Relaxed point defects in K3AuO2 (P41212)

Each is one defect in a periodic cell, named by the atoms that it adds and removes. Nearby atoms may have rearranged, and its site needn't be the most stable one. Unless it was free, the lattice is the bulk crystal's, which may come from another functional.

One K vacancy (Au16K47O32, charge -1), loosely relaxed in r2SCAN:
95
Lattice="8.7806 8.7806 0 -8.7806 8.7806 0 0 0 13.2883" pbc="T T T"
K 3.886 9.084 0
K 0.305 12.662 0.021
K 3.922 12.729 -0.001
O 4.312 6.482 1.093
O 0.292 15.283 1.118
Au -6.482 6.512 1.164
O -4.47 6.517 1.155
Au 2.296 6.479 1.21
O 0.296 6.437 1.318
K -2.088 5.497 1.444
K -2.081 14.33 1.418
K -2.283 9.929 1.881
K 6.472 9.995 1.89
Au 2.08 2.133 2.131
Au 2.074 10.91 2.143
O 0.072 2.146 2.166
O -4.691 10.876 2.172
O 0.068 10.927 2.19
O 4.086 10.893 2.194
K -4.631 4.635 3.319
K 4.169 4.612 3.32
K -8.34 8.339 3.321
K -4.704 8.301 3.3
K 0.438 8.342 3.321
K 4.105 8.281 3.258
K 0.48 13.484 3.34
K 0.497 4.675 3.378
O -2.111 4.695 4.444
Au -2.13 6.707 4.496
Au 6.647 6.703 4.512
O -2.148 8.713 4.45
O 6.631 8.711 4.476
O -2.094 13.474 4.468
K -1.205 2.311 4.752
K -1.143 11.064 4.763
K -5.548 10.861 5.225
K 3.296 10.868 5.187
O 2.346 8.486 5.322
Au 2.307 6.486 5.434
O 2.3 4.47 5.54
O -6.502 8.487 5.524
O 2.266 13.248 5.484
Au 2.266 15.262 5.476
K -3.945 4.86 6.643
K -0.299 4.897 6.641
K -3.879 8.474 6.621
K 8.504 8.567 6.65
K 4.832 4.856 6.689
K 0.026 8.54 6.738
K -0.32 13.677 6.667
K 4.684 8.411 6.769
O -0.311 2.315 7.754
O -4.306 11.024 7.778
Au -2.291 11.04 7.803
O -0.292 11.096 7.758
O 4.459 11.079 7.784
Au 6.464 11.069 7.811
K 2.082 3.214 8.052
K 2.086 11.996 8.05
K -6.507 7.677 8.546
O -0.142 6.649 8.71
Au -2.142 6.684 8.741
Au -2.105 15.448 8.842
O -0.099 15.474 8.795
O -4.149 6.708 8.852
O 4.674 6.633 9
K -4.074 9.261 9.95
K 4.567 9.269 9.907
K -0.503 0.507 9.964
K -4.18 4.181 9.963
K -0.474 4.224 10.024
K 2.179 6.576 9.96
K -0.361 9.14 9.966
K -4.077 12.858 9.965
K -0.478 12.852 9.977
O 2.156 4.111 10.939
O -6.7 8.885 11.132
Au -6.665 10.892 11.085
O 2.075 12.936 11.08
O 2.133 8.929 11.211
Au 2.097 10.929 11.191
K 1.103 15.294 11.383
K -3.228 6.695 11.869
K 5.579 6.696 11.88
Au -2.291 2.318 12.116
O -2.299 4.322 12.144
Au -2.259 11.068 12.127
O -2.318 9.071 12.167
O 6.465 9.093 12.17
O -2.237 13.083 12.151
K 3.926 3.947 13.241
K 0.37 4.1 13.156
K 0.237 8.755 13.19
K 0.214 0.279 13.279
K -4.898 9.102 13.26

One Au vacancy (Au15K48O32, charge -1), relaxed in r2SCAN:
95
Lattice="8.7806 8.7806 0 -8.7806 8.7806 0 0 0 13.2883" pbc="T T T"
K 3.917 9.083 0.017
K -4.862 9.187 0.027
K 3.976 12.718 0.033
K 0.288 0.327 0.065
K 0.268 9.025 0.06
K -4.815 12.67 0.087
K 0.354 12.692 0.073
K 0.379 3.761 0.183
O 0.298 6.461 1.15
O 0.363 15.315 1.132
Au -6.409 6.546 1.196
O -4.403 6.511 1.187
Au 2.31 6.504 1.209
O 4.316 6.549 1.184
K -2.064 14.44 1.347
K -2.069 5.419 1.499
K 6.467 9.832 1.844
K -2.242 9.972 1.883
O -4.622 10.867 2.049
O 0.151 10.918 2.248
Au 2.156 10.92 2.229
O 4.154 10.907 2.218
O -0.013 2.129 2.306
K 4.313 4.462 3.312
K 0.388 4.669 3.323
K -4.577 8.411 3.31
K 0.341 17.143 3.279
K -4.631 4.635 3.409
K 0.482 8.299 3.353
K 4.066 8.301 3.367
K 0.517 13.536 3.355
K -6.544 10.881 3.723
O -2.128 4.74 4.51
Au 6.647 6.647 4.508
Au -2.095 6.732 4.541
O 6.574 8.646 4.491
O -2.037 8.73 4.512
O -2.021 13.438 4.482
K -1.483 2.306 4.635
K -1.144 11.085 4.749
O 2.276 4.334 5.293
Au 2.298 6.345 5.426
Au -6.512 6.692 5.469
O -6.549 8.712 5.473
K 2.856 10.887 5.508
O 2.288 13.455 5.527
O 2.306 8.352 5.584
K -3.928 8.71 6.548
K 4.842 8.452 6.648
K 8.453 8.545 6.614
K -3.962 13.454 6.617
K -0.251 4.807 6.704
K -3.944 4.943 6.667
K -0.206 8.519 6.693
K -0.269 13.688 6.655
K 2.188 2.335 7.122
O -0.353 2.247 7.737
O -0.128 11.114 7.732
O 4.411 11.126 7.824
Au 6.425 11.076 7.816
Au -2.137 11.072 7.884
O -4.139 11.039 7.975
K 2.124 12.297 8.279
K 2.305 7.475 8.572
K -6.468 7.612 8.605
Au -2.095 6.671 8.834
Au -2.072 15.43 8.803
O -0.057 15.409 8.824
O -4.098 6.704 8.852
O -0.089 6.659 8.868
O 4.711 6.702 8.862
K -0.331 4.033 9.939
K 4.676 9.298 9.949
K -4.308 12.916 9.932
K -4.063 4.209 10.04
K -0.396 9.243 9.99
K 8.316 9.228 9.966
K -4.037 9.256 10.017
K -0.509 12.9 10.031
Au 2.113 2.112 11.139
O -6.684 8.881 11.057
O 2.113 12.878 11.129
O 2.136 8.853 11.179
Au 2.136 10.868 11.187
O 2.099 4.108 11.274
K 1.078 6.451 11.505
K 1.161 15.285 11.455
K 5.447 6.68 11.804
K -3.069 6.73 11.997
Au -2.242 2.286 12.121
Au -2.212 11.139 12.137
O -2.218 4.294 12.152
O -2.221 9.133 12.184
O 6.494 9.055 12.168
O -2.217 13.15 12.165

One interstitial O atom (Au16K48O33, charge -2), loosely relaxed in r2SCAN:
97
Lattice="8.7806 8.7806 0 -8.7806 8.7806 0 0 0 13.2883" pbc="T T T"
K 0.335 3.901 0.002
K -4.773 12.639 0.013
K 0.19 12.61 0.025
K 4.291 9.042 0.081
O 0.389 15.078 0.99
Au -6.423 6.477 1.138
O 0.238 6.574 1.096
O 4.205 6.202 1.198
Au 2.246 6.431 1.171
O -4.413 6.622 1.202
O 6.536 8.413 1.347
K -2.078 5.614 1.396
K -2.083 14.637 1.656
K -2.327 9.599 1.784
K 6.463 10.85 1.87
Au 1.975 10.898 2.138
O 0.182 2.31 2.231
O -0.036 10.795 2.152
Au -6.617 10.901 2.216
O 3.96 11.015 2.208
O -4.61 10.756 2.253
K -0.108 17.146 2.916
K 4.602 8.288 3.04
K -4.661 4.699 3.303
K 0.525 4.754 3.337
K 0.544 8.308 3.34
K 0.484 13.482 3.346
K 4.208 4.539 3.366
K -4.812 8.282 3.387
O -2.097 4.612 4.366
Au -2.114 6.621 4.467
O -2.111 8.619 4.501
O -2.052 13.484 4.538
K -1.344 11.053 4.58
K -1.013 2.264 4.805
Au -2.057 15.477 4.767
O 6.739 8.698 4.9
K 3.367 10.799 5.041
K -5.711 10.83 5.348
O 2.296 4.516 5.482
Au 2.291 6.534 5.509
O 2.266 13.163 5.451
Au 2.298 15.179 5.542
O -6.374 8.385 5.729
O 2.257 8.532 5.665
K -3.914 4.814 6.608
K -0.285 4.912 6.616
K -0.265 8.572 6.634
K -3.859 8.436 6.657
K 4.846 8.504 6.696
K -3.941 13.618 6.655
K -0.291 13.582 6.703
K -0.112 17.306 6.69
O -0.223 2.389 7.693
Au -2.236 2.34 7.768
Au -2.34 11.041 7.811
O -0.34 11.028 7.808
O -4.347 11.062 7.777
O 4.536 11.103 7.754
K 2.086 11.763 7.892
K 2.125 3.384 8.139
K 2.276 7.589 8.527
K -6.462 7.474 8.601
Au -2.069 6.625 8.812
O -0.062 6.609 8.822
O 4.657 6.64 8.759
Au -2.113 15.396 8.811
O -4.065 6.657 8.855
O -0.097 15.38 8.867
K -0.334 0.468 9.762
K 4.588 9.214 9.816
K -4.096 9.272 9.926
K 4.561 12.919 9.907
K -0.476 4.093 9.969
K -0.487 9.201 9.97
K -0.448 12.839 9.97
K -4.139 13.039 10.051
O -6.588 8.821 11.039
O 2.054 8.874 11.023
O 2.054 4.054 11.069
Au -6.658 10.828 11.103
Au 2.103 10.875 11.097
O 2.104 12.885 11.102
K 1.242 6.473 11.405
O 6.519 9.217 11.457
K 1.119 15.258 11.452
Au -2.288 2.372 11.876
K -3.321 6.685 11.868
Au -2.287 11.029 12.073
O -2.258 13.036 12.057
K 6.024 6.818 12.207
O -2.324 9.026 12.155
O -2.292 4.348 12.284
K -0.185 0.196 13.248
K 0.299 9.011 13.251
K -4.976 9.093 13.281
K 3.877 12.696 13.26

One interstitial O atom (Au16K48O33, charge -1, atomic moments summing to 0.8 μB), loosely relaxed in r2SCAN:
97
Lattice="8.7806 8.7806 0 -8.7806 8.7806 0 0 0 13.2883" pbc="T T T"
K 0.017 0.233 0
K 0.36 3.925 0.014
K 4.113 9.088 0.037
K -4.776 12.629 0.022
K 0.213 12.62 0.02
O 0.364 15.117 1.039
Au -6.441 6.494 1.15
O 0.275 6.56 1.097
O 4.247 6.242 1.181
Au 2.277 6.444 1.166
O -4.434 6.608 1.177
O 6.512 8.431 1.162
K -2.075 5.684 1.348
K -2.065 14.53 1.573
K -2.318 9.626 1.786
K 6.467 10.863 2.008
Au 1.974 10.893 2.13
O 0.193 2.262 2.217
O -0.034 10.812 2.155
Au -6.598 10.893 2.211
O 3.964 10.987 2.187
O -4.595 10.775 2.251
K 4.497 8.301 3.022
K 0.045 17.136 2.975
K -4.66 4.703 3.293
K 0.525 4.747 3.323
K 0.528 8.31 3.337
K 4.195 4.547 3.367
K -4.786 8.283 3.383
K 0.491 13.452 3.36
O -2.092 4.577 4.35
Au -2.114 6.588 4.454
O -2.116 8.588 4.49
O -2.062 13.506 4.517
K -1.405 11.05 4.578
Au 6.707 6.719 4.664
O 6.719 8.731 4.72
K -0.927 2.275 4.863
K 3.39 10.818 5.024
K -5.723 10.836 5.361
O 2.28 4.521 5.484
Au 2.303 6.538 5.486
O 2.283 13.167 5.465
Au 2.282 15.184 5.523
O 2.298 8.538 5.61
O -6.433 8.394 5.668
K -3.913 4.795 6.614
K -0.276 4.921 6.634
K -3.883 8.424 6.642
K -0.26 8.569 6.609
K 4.835 4.85 6.659
K 4.876 8.505 6.661
K -0.296 13.585 6.695
K -0.161 17.285 6.681
O -0.221 2.356 7.73
Au -2.23 2.307 7.805
Au -2.35 11.036 7.806
O -0.351 11.023 7.795
O -4.357 11.063 7.785
O 4.546 11.064 7.795
K 2.087 11.708 7.86
K 2.114 3.379 8.158
K 2.293 7.629 8.511
K -6.471 7.482 8.599
Au -2.064 6.636 8.803
O -0.054 6.625 8.81
O 4.66 6.664 8.804
Au -2.114 15.416 8.826
O -4.062 6.667 8.861
O -0.105 15.404 8.866
K -0.39 0.46 9.863
K 4.666 9.22 9.89
K -4.112 9.278 9.927
K 4.55 12.919 9.903
K -0.486 4.105 9.985
K -0.472 9.203 9.965
K -0.447 12.831 9.96
K -4.133 13.002 10.033
O 2.126 8.874 11.048
O 2.07 4.053 11.071
O -6.651 8.821 11.092
Au -6.675 10.83 11.126
Au 2.126 10.878 11.103
O 2.095 12.884 11.111
K 1.278 6.476 11.372
K 1.084 15.243 11.454
K -3.345 6.689 11.816
O 6.508 9.187 11.798
Au -2.279 2.374 12.003
K 5.83 6.744 12.132
Au -2.28 11.025 12.081
O -2.253 13.033 12.076
O -2.282 4.356 12.24
O -2.322 9.022 12.152
K 0.282 9.002 13.24
K -4.946 9.086 13.279
K 3.869 12.726 13.267

One interstitial K atom (Au16K49O32, charge +1), relaxed in r2SCAN:
97
Lattice="8.7806 8.7806 0 -8.7806 8.7806 0 0 0 13.2883" pbc="T T T"
K 0.325 3.931 0.008
K -2.077 5.976 1.105
O -4.605 6.548 1.123
O 0.44 6.515 1.058
Au 2.441 6.483 1.13
O 0.152 15.279 1.114
Au 2.164 15.301 1.145
O 4.459 6.435 1.173
K 6.697 7.733 1.432
K -2.241 13.038 1.643
K -2.304 9.549 1.793
Au 1.876 10.943 2.138
O -0.144 11.03 2.112
O 0.255 2.128 2.179
Au -6.514 10.929 2.165
O 3.879 10.892 2.211
O -4.496 10.961 2.195
K 6.436 11.07 2.329
K 0.499 4.697 3.261
K -4.735 8.271 3.323
K 0.489 8.273 3.307
K 4.055 8.365 3.316
K 4.053 13.464 3.268
K 4.055 4.706 3.407
K -8.249 8.391 3.355
K 0.451 13.55 3.374
O -2.104 4.467 4.242
O 6.697 8.719 4.301
Au -2.12 6.483 4.352
Au 6.66 6.697 4.449
O -2.114 8.495 4.399
O -2.146 13.474 4.482
K -1.4 11.01 4.627
K -0.8 2.223 4.953
K 3.175 10.87 5.17
K -5.533 10.863 5.29
O 2.188 4.445 5.508
Au 2.24 6.456 5.477
O -6.489 8.479 5.526
O 2.31 8.459 5.492
O 2.264 13.249 5.506
Au 2.267 15.253 5.494
K -3.93 4.763 6.599
K -3.886 8.37 6.597
K -0.245 8.526 6.582
K 4.892 8.465 6.595
K -0.337 13.59 6.641
K -0.317 4.884 6.659
K 4.82 4.85 6.661
K -0.225 17.213 6.697
O -0.327 11.016 7.733
O -0.314 2.256 7.754
O -4.337 11.031 7.762
Au -2.329 11.009 7.762
O 4.455 10.99 7.797
Au 6.462 11.003 7.808
K 2.06 11.934 8.014
K 2.052 3.224 8.077
K 2.306 7.667 8.494
K -6.47 7.493 8.576
O -4.069 6.626 8.83
Au -2.066 6.618 8.774
O -0.058 6.631 8.782
O 4.663 6.667 8.849
Au -2.116 15.412 8.809
O -0.109 15.4 8.817
K -0.467 9.182 9.935
K -4.101 9.259 9.881
K -0.52 12.791 9.936
K 4.598 12.842 9.923
K -4.18 12.897 9.929
K -0.544 4.048 10.008
K 4.697 9.215 9.986
K 8.3 9.215 9.971
O 2.052 4.04 11.059
O -6.643 8.811 11.076
O 2.118 8.884 11.087
Au -6.673 10.821 11.09
Au 2.106 10.891 11.095
O 2.077 12.898 11.053
K 1.243 6.465 11.323
K 1.045 15.264 11.362
K -3.492 6.627 11.667
K 5.615 6.57 11.891
Au -2.3 10.917 12.115
O -2.306 12.924 12.076
O -2.336 4.269 12.229
O -2.327 8.906 12.224
Au 6.481 11.034 12.236
O 6.501 9.024 12.272
K 3.886 3.889 13.188
K 0.283 9.008 13.208
K -4.914 9.054 13.239
K 0.293 12.727 13.191
K 0.342 0.379 13.283
K 3.873 9.162 13.283
K 3.847 12.746 13.281

One interstitial Au atom (Au17K48O32, charge +1), loosely relaxed in r2SCAN:
97
Lattice="8.7806 8.7806 0 -8.7806 8.7806 0 0 0 13.2883" pbc="T T T"
K 0.817 0.877 0.019
K -4.888 12.659 0.002
K 3.85 12.674 0.013
K 0.3 4.045 0.054
Au 7.604 7.651 0.065
K 3.898 9.041 0.085
O -4.717 6.524 1.071
O 0.229 6.538 1.118
Au 2.081 15.341 1.076
O 4.242 6.388 1.18
Au 2.242 6.481 1.167
O 0.028 15.203 1.168
K -2.19 5.726 1.381
K -2.285 13.845 1.566
K -2.274 9.781 1.861
K 6.503 10.365 2.229
Au 1.991 10.937 2.15
O 3.992 10.866 2.203
O -0.018 10.977 2.161
O 0.225 2.272 2.272
O -4.546 10.91 2.295
Au -6.544 11.005 2.287
K -4.742 8.294 3.325
K 0.464 8.35 3.343
K 4.125 8.276 3.277
K -8.377 8.407 3.31
K 4.11 13.388 3.319
K 4.085 4.685 3.432
K 0.453 4.779 3.36
K 0.445 13.497 3.381
O -2.129 4.621 4.411
Au -2.141 6.631 4.454
Au 6.681 6.787 4.502
O -2.121 8.636 4.452
O 6.708 8.804 4.516
O -2.115 13.563 4.461
K -1.403 11.108 4.634
K -0.913 2.355 4.946
K 3.255 10.859 5.193
K -5.529 10.87 5.315
O 2.22 4.478 5.531
Au 2.262 6.49 5.502
O -6.477 8.478 5.514
O 2.333 8.488 5.515
O 2.277 13.246 5.475
Au 2.28 15.254 5.458
K -3.938 4.812 6.648
K -3.856 8.432 6.616
K 4.907 8.503 6.641
K -0.202 8.613 6.614
K -0.324 4.946 6.693
K 4.873 4.904 6.655
K -0.303 13.658 6.659
K -0.217 17.315 6.677
O -4.31 11.039 7.749
O -0.29 2.318 7.819
Au -2.301 11.048 7.778
O 4.478 11.032 7.846
O -0.303 11.088 7.79
Au 6.486 11.055 7.872
K 2.086 3.301 8.026
K 2.078 11.967 8.036
K 2.334 7.629 8.533
K -6.426 7.66 8.459
Au -2.071 6.647 8.823
O -0.065 6.684 8.818
Au -2.054 15.459 8.828
O -0.041 15.465 8.814
O -4.078 6.638 8.88
O 4.72 6.689 8.869
K -4.025 9.25 9.898
K -4.115 12.878 9.876
K -0.392 0.422 9.995
K -0.491 4.055 10.008
K -0.438 9.242 9.955
K 4.725 9.241 9.973
K -0.507 12.876 9.994
K 4.584 12.882 9.959
O 2.122 4.167 11.043
O -6.529 8.94 11.035
Au -6.561 10.954 11.022
O 2.194 8.844 11.126
Au 2.148 10.849 11.14
O 2.075 12.852 11.11
K 1.313 15.3 11.218
K 1.157 6.515 11.339
K 5.121 6.497 11.768
K -3.253 6.601 11.784
Au -2.319 10.992 12.115
O -2.381 12.995 12.1
O -2.294 4.116 12.248
O 6.424 8.858 12.201
O -2.296 8.977 12.185
Au 6.543 10.913 12.281
K -4.795 9.077 13.242
K 0.219 12.674 13.226
K 0.244 9.015 13.267

O in place of one K atom (Au16K47O33, charge -1), loosely relaxed in r2SCAN:
96
Lattice="8.7806 8.7806 0 -8.7806 8.7806 0 0 0 13.2883" pbc="T T T"
K 3.898 9.063 0.017
K -4.827 12.71 0.005
O 0.098 6.5 0.952
O -4.301 6.431 1.105
Au 2.114 6.483 1.118
K -2.08 14.823 1.141
Au -6.325 6.434 1.211
O 4.105 6.435 1.191
O 0.469 15.193 1.318
K -2.063 5.198 1.627
K -2.275 9.955 1.807
K 6.526 10.083 1.996
Au 2.121 2.143 2.133
Au 2.095 10.911 2.131
O 4.1 10.92 2.145
O 0.118 2.233 2.184
O -4.657 10.821 2.155
O 0.094 10.867 2.17
K 4.254 4.608 3.249
K -4.607 8.248 3.237
K -8.302 8.345 3.249
K 4.092 8.285 3.245
K 0.425 8.304 3.288
K 0.446 13.455 3.333
K 0.562 4.69 3.366
K 4.136 13.376 3.37
O 6.688 8.702 4.418
O -2.045 4.655 4.469
Au -2.094 6.669 4.517
Au 6.677 6.69 4.451
O -2.115 8.674 4.496
O -2.098 13.465 4.49
K -1.199 11.072 4.705
K -1.04 2.266 4.8
K -5.356 10.845 5.097
O -6.42 8.507 5.281
K 3.144 10.847 5.256
Au -6.465 6.505 5.414
O 2.308 4.415 5.48
Au 2.293 6.429 5.454
O 2.302 8.431 5.489
O 2.303 13.271 5.522
K 4.937 8.468 6.555
K -0.249 8.552 6.636
K -3.91 13.625 6.622
K -0.27 13.657 6.613
K -3.934 4.846 6.65
K -0.288 4.897 6.677
K -4.081 8.397 6.744
K 0.017 17.279 6.655
O -0.29 2.301 7.726
O -4.244 11.044 7.74
O -0.236 11.079 7.749
Au -2.242 11.041 7.774
O 4.477 11.041 7.75
Au 6.491 11.048 7.777
K 2.132 3.059 7.939
K 2.111 12.075 8.068
K 2.295 7.639 8.477
Au 6.674 6.681 8.709
O -0.107 15.419 8.661
O -0.074 6.693 8.837
O 4.661 6.712 8.799
O -4.085 6.601 8.895
Au -2.087 6.645 8.862
K -0.221 0.324 9.826
K 4.683 9.275 9.828
K -0.39 4.051 9.924
K -6.549 6.587 9.937
K -4.125 9.187 9.914
K -0.443 9.315 9.945
K -4.165 12.903 9.869
K -4.036 4.135 9.977
K -0.462 13.053 10.019
O 2.166 12.88 10.933
O 2.133 4.153 11.058
O -6.588 8.931 11.137
O 2.19 8.867 11.099
Au -6.613 10.923 11.114
Au 2.178 10.881 11.071
K 1.178 6.51 11.328
K 5.2 6.643 11.665
O 6.605 8.955 11.838
Au 6.579 10.972 12.031
O -2.239 9.197 12.14
Au -2.264 11.196 12.071
O -2.328 13.2 12.075
O -2.201 4.15 12.167
K -2.596 6.701 12.224
K -8.429 8.671 13.127
O 6.464 8.353 13.205
K -4.844 9.015 13.217
K 0.272 9.108 13.244
K 3.949 12.734 13.203
K 0.36 12.903 13.177
K 0.366 3.852 13.264

O in place of one K atom (Au16K47O33, charge -3), loosely relaxed in r2SCAN:
96
Lattice="8.7806 8.7806 0 -8.7806 8.7806 0 0 0 13.2883" pbc="T T T"
K 0.242 0.368 0.023
K 3.913 9.107 0.02
K 0.333 12.616 0.008
O 4.381 6.472 1.099
O 0.296 15.284 1.125
K -2.011 5.668 1.243
Au -6.483 6.523 1.205
O -4.473 6.524 1.228
Au 2.383 6.48 1.362
K -2.049 14.321 1.361
O 0.409 6.471 1.634
K -2.222 9.846 1.732
K 6.501 10.128 1.915
O -4.616 10.877 2.086
Au -6.626 10.862 2.152
Au 2.062 10.948 2.17
O 4.073 10.892 2.194
O 0.157 2.015 2.318
O 0.056 11.027 2.251
K 4.165 8.311 3.246
K 4.217 4.569 3.314
K -4.592 4.658 3.271
K -4.673 8.343 3.28
K 0.451 17.076 3.327
K 0.502 4.574 3.365
K 0.46 8.417 3.375
K 0.485 13.504 3.364
O -2.116 4.639 4.388
Au -2.133 6.66 4.42
O -2.153 8.672 4.382
Au 6.645 6.72 4.507
O 6.63 8.725 4.475
O -2.091 13.499 4.476
K -1.266 11.07 4.67
K -1.142 2.269 4.784
K 3.397 10.894 5.137
O 2.431 8.527 5.292
K -5.656 10.862 5.308
Au 2.375 6.52 5.389
O 2.36 4.502 5.487
O -6.494 8.466 5.478
O 2.309 13.238 5.504
Au 2.295 15.248 5.477
K -0.23 4.828 6.474
K -3.896 4.849 6.6
K -3.895 8.48 6.559
K 0.067 8.646 6.633
K -0.307 13.689 6.63
K 4.819 4.878 6.679
K -0.213 17.297 6.654
K 4.687 8.417 6.78
O -0.263 2.262 7.633
O -0.316 11.172 7.615
Au -2.304 11.065 7.727
Au -2.266 2.284 7.763
O -4.325 11.035 7.754
O 4.506 11.101 7.777
K 2.094 11.924 7.995
K 2.059 3.319 8.125
O -0.045 6.643 8.256
Au -2.031 6.701 8.454
O -4.035 6.735 8.726
K -6.471 7.438 8.731
Au 6.657 6.662 8.818
O -0.121 15.463 8.758
O 4.658 6.634 8.974
K -0.492 0.537 9.937
K -4.191 4.259 9.942
K -4.018 9.252 9.901
K 4.61 9.27 9.875
K -0.46 12.802 9.901
K -4.024 12.868 9.924
K -0.515 4.473 10.074
K 1.986 6.608 10.085
K -0.323 8.807 10.12
O 2.287 4.019 10.884
O 2.012 13.025 11.01
O -6.779 8.805 11.135
Au -6.64 10.816 11.067
Au 2.145 11.006 11.134
O 2.303 9.024 11.194
O -0.241 6.585 11.537
K 0.785 15.29 11.509
K -2.733 6.719 11.651
K 5.433 6.706 11.834
O -2.512 4.183 12.123
Au 6.444 10.995 12.106
Au -2.27 11.203 12.105
O -2.128 13.221 12.081
O 6.56 8.982 12.16
O -2.449 9.235 12.193
K 0.42 4.564 12.909
K 0.291 8.479 13.083
K 3.901 3.926 13.233
K -4.909 8.978 13.192
K 3.879 12.809 13.256

O in place of one K atom (Au16K47O33, charge -2, atomic moments summing to 0.8 μB), loosely relaxed in r2SCAN:
96
Lattice="8.7806 8.7806 0 -8.7806 8.7806 0 0 0 13.2883" pbc="T T T"
K 0.245 0.362 0.027
K 3.919 9.125 0.009
K 0.328 12.63 0.02
O 4.333 6.477 1.101
O 0.31 15.287 1.128
Au -6.468 6.525 1.199
O -4.455 6.521 1.217
Au 2.328 6.487 1.249
K -2.071 5.491 1.409
O 0.328 6.473 1.418
K -2.061 14.35 1.384
K -2.232 9.858 1.758
K 6.498 10.099 1.934
Au -6.638 10.887 2.135
O -4.628 10.877 2.087
Au 2.067 10.94 2.155
O 4.078 10.906 2.19
O 0.062 10.996 2.228
O 0.144 2.063 2.286
K 4.141 8.299 3.241
K 0.513 4.632 3.326
K 4.204 4.583 3.307
K -4.621 4.658 3.303
K -4.672 8.34 3.286
K 0.45 8.382 3.311
K 0.45 17.091 3.324
K 0.482 13.5 3.357
O -2.094 4.657 4.403
Au -2.115 6.674 4.448
O -2.135 8.68 4.413
Au 6.644 6.727 4.514
O 6.627 8.733 4.485
O -2.092 13.503 4.474
K -1.238 11.071 4.684
K -1.116 2.288 4.786
K 3.38 10.881 5.129
O 2.383 8.521 5.29
K -5.657 10.865 5.28
Au 2.336 6.517 5.389
O 2.324 4.503 5.494
O -6.502 8.467 5.479
O 2.297 13.236 5.502
Au 2.28 15.249 5.477
K -0.239 4.872 6.543
K -3.905 4.848 6.6
K -3.907 8.478 6.572
K -0.314 13.665 6.645
K 4.82 4.868 6.669
K 0.037 8.587 6.66
K -0.226 17.313 6.66
K 4.681 8.42 6.768
O -0.264 2.306 7.684
O -4.306 11.033 7.741
O -0.296 11.105 7.692
Au -2.269 2.292 7.778
Au -2.29 11.04 7.758
O 4.508 11.097 7.771
K 2.102 11.919 7.986
K 2.095 3.287 8.103
O -0.069 6.643 8.508
Au -2.062 6.694 8.57
O -4.059 6.72 8.744
K -6.485 7.428 8.715
Au 6.65 6.661 8.819
O -0.13 15.462 8.762
O 4.654 6.634 8.977
K -0.494 0.51 9.943
K -4.043 9.25 9.907
K 4.622 9.28 9.881
K -0.452 12.833 9.918
K -4.023 12.862 9.93
K -4.187 4.241 9.955
K -0.497 4.3 9.983
K 2.133 6.628 10.028
K -0.3 9.004 10.002
O 2.257 4.032 10.873
O 2.035 13.026 11.032
O -6.755 8.815 11.133
Au -6.645 10.825 11.066
Au 2.149 11.013 11.141
O 2.288 9.026 11.18
O -0.212 6.606 11.313
K 0.84 15.295 11.517
K -2.811 6.714 11.736
K 5.486 6.71 11.85
O -2.41 4.233 12.149
Au 6.486 11.031 12.121
Au -2.249 11.167 12.102
O -2.16 13.182 12.106
O 6.545 9.023 12.158
O -2.378 9.188 12.169
K 0.396 4.47 12.866
K 0.288 8.582 13.009
K -4.891 9.003 13.2
K -4.857 12.7 13.227
K 3.905 12.806 13.255

O in place of one Au atom (Au15K48O33, charge -1), loosely relaxed in r2SCAN:
96
Lattice="8.7806 8.7806 0 -8.7806 8.7806 0 0 0 13.2883" pbc="T T T"
K 0.214 0.285 0.021
K 3.915 9.098 0.001
K 0.402 3.801 0.084
K 0.31 12.646 0.068
K 3.948 12.728 0.055
K -4.785 12.624 0.208
K -5.156 9.402 0.323
O 0.333 6.471 1.143
O 0.366 15.253 1.133
Au -6.408 6.525 1.226
Au 2.341 6.522 1.2
O 4.351 6.563 1.201
O -4.398 6.561 1.25
K -2.045 5.458 1.434
K -2.046 14.325 1.419
K -2.165 9.476 1.63
O 1.37 1.956 1.767
K 6.385 9.82 1.909
O -0.091 2.082 2.195
O 0.08 10.83 2.159
Au 2.086 10.877 2.184
O 4.087 10.892 2.2
O -4.14 10.927 2.372
K 0.521 4.578 3.23
K -8.281 8.415 3.229
K 4.3 4.669 3.333
K -4.51 8.293 3.394
K 0.47 8.315 3.393
K 4.04 8.348 3.391
K 4.186 13.345 3.41
K 0.499 13.439 3.415
K -6.123 10.879 4.004
K -2.015 11.096 4.184
O -2.044 4.605 4.425
Au -2.032 6.595 4.535
Au 6.692 6.782 4.5
O 6.622 8.778 4.463
O -2.019 13.581 4.493
O -2.028 8.587 4.565
K -1.202 2.29 4.827
O 2.263 4.353 5.323
Au 2.293 6.365 5.44
Au -6.499 6.665 5.504
O -6.527 8.687 5.521
K 2.783 10.894 5.519
O 2.316 13.437 5.544
O 2.327 8.366 5.6
K 4.873 8.501 6.637
K -3.893 8.632 6.625
K -0.228 8.663 6.634
K -0.302 13.593 6.627
K -3.91 4.909 6.662
K -0.215 4.855 6.723
K -3.957 13.518 6.653
K -0.281 17.267 6.657
K 2.189 2.366 7.266
O -0.356 2.245 7.736
O 4.411 11.133 7.847
Au 6.422 11.079 7.838
O -4.116 11.052 7.89
Au -2.113 11.086 7.881
O -0.102 11.13 7.9
K 2.136 12.359 8.3
K 2.3 7.6 8.499
K -6.458 7.543 8.655
Au -2.06 6.67 8.841
O 4.692 6.714 8.837
Au -2.089 15.433 8.808
O -0.075 15.404 8.841
O -4.066 6.7 8.869
O -0.054 6.662 8.862
K -0.337 4.045 9.946
K -4.284 12.927 9.947
K -4.046 4.203 10.044
K -0.394 9.248 9.991
K 8.309 9.231 9.972
K -4.033 9.284 10.032
K 4.683 9.283 9.961
K -0.513 12.902 10.055
O -6.684 8.865 11.068
Au -6.655 10.878 11.119
O 2.133 12.905 11.141
O 2.163 8.88 11.153
Au 2.159 10.895 11.178
O 2.123 4.092 11.261
K 1.173 6.462 11.419
K 1.143 15.275 11.501
K 5.486 6.679 11.869
K -3.283 6.769 11.967
Au -2.263 2.319 12.148
Au -2.25 11.108 12.133
O -2.25 4.329 12.174
O -2.237 9.1 12.165
O 6.469 9.088 12.179
O -2.269 13.12 12.179
K 0.346 8.996 13.26
